Computed properties of Ca2Mg2TaNbN6 (P1)

This crystal was derived from Ca2NbN3 (C2/c; itself a constructed crystal) by replacing 50% of the Ca by Mg in an ordered pattern, then making a 2 + 2 superlattice of Nb and Ta (001) planes (on the ordered crystal's own axes).

How was it computed?
HSE06: hybrid DFT (VASP), gave the structure
r2SCAN: meta-GGA DFT (VASP), relaxed for itself

Computing times, on virtual CPUs of a shared Intel Xeon server
Method | k-points | One run
HSE06 (VASP) | 2×2×2 | 12 min on 16 CPUs
r2SCAN (VASP) | 4×4×4 | 3.2 min on 12 CPUs
MS-B86bl (VASP) | 4×4×4 | 13 min on 4 CPUs
One run is the wall time to compute the 24-atom cell from scratch, at fixed geometry with those k-points, plus any analysis of its bands, orbitals and charges, which differs between methods. Semilocal runs correct the energies, forces and stresses of HSE06 (VASP) for a coarse k-mesh, and a single run's time leaves them out.

The HSE06 k-mesh is coarse, which can put its gap about 0.1 eV off.

Where are the atoms?
The crystal is triclinic (P1). Its primitive cell in POSCAR format:
Ca2Mg2TaNbN6
1.0
5.9479 -0.0056 0.0047
-2.4363 5.4256 -0.0056
-2.0712 -2.5073 10.3521
N Mg Ca Ta Nb
12 4 4 2 2
Direct
0.1208 0.4949 0.3746
0.1232 0.9992 0.8754
0.8792 0.007 0.1234
0.8858 0.5087 0.6261
0.5836 0.5738 0.2873
0.5839 0.0696 0.787
0.4175 0.9246 0.2178
0.4207 0.4203 0.7173
0.2845 0.0451 0.4632
0.2842 0.5483 0.9628
0.7036 0.4523 0.0322
0.7058 0.9521 0.5333
0.2478 0.2109 0.2934
0.2484 0.7124 0.792
0.9216 0.7049 0.4583
0.9176 0.2055 0.9565
0.7511 0.2975 0.2122
0.7529 0.7957 0.7121
0.0841 0.7907 0.0379
0.0849 0.2892 0.5379
0.4169 0.79 0.3746
0.5839 0.2071 0.6256
0.4151 0.2912 0.8752
0.5827 0.7092 0.124

What is known of its stability?
At 0 K, the machine-learned potential PET-MAD-S 1.6 finds no imaginary vibration at the zone centre.

What does the calculation predict?
Property | Method and value
Band gap (eV) | HSE06 gives 2.34, r2SCAN gives 1.65
Formation energy (eV/atom) | HSE06 gives −1.175, r2SCAN gives −1.322
Volume per atom (Å³) | HSE06 gives 13.91, r2SCAN gives 14.01

In HSE06 the gap is indirect; the valence edge is mainly N p.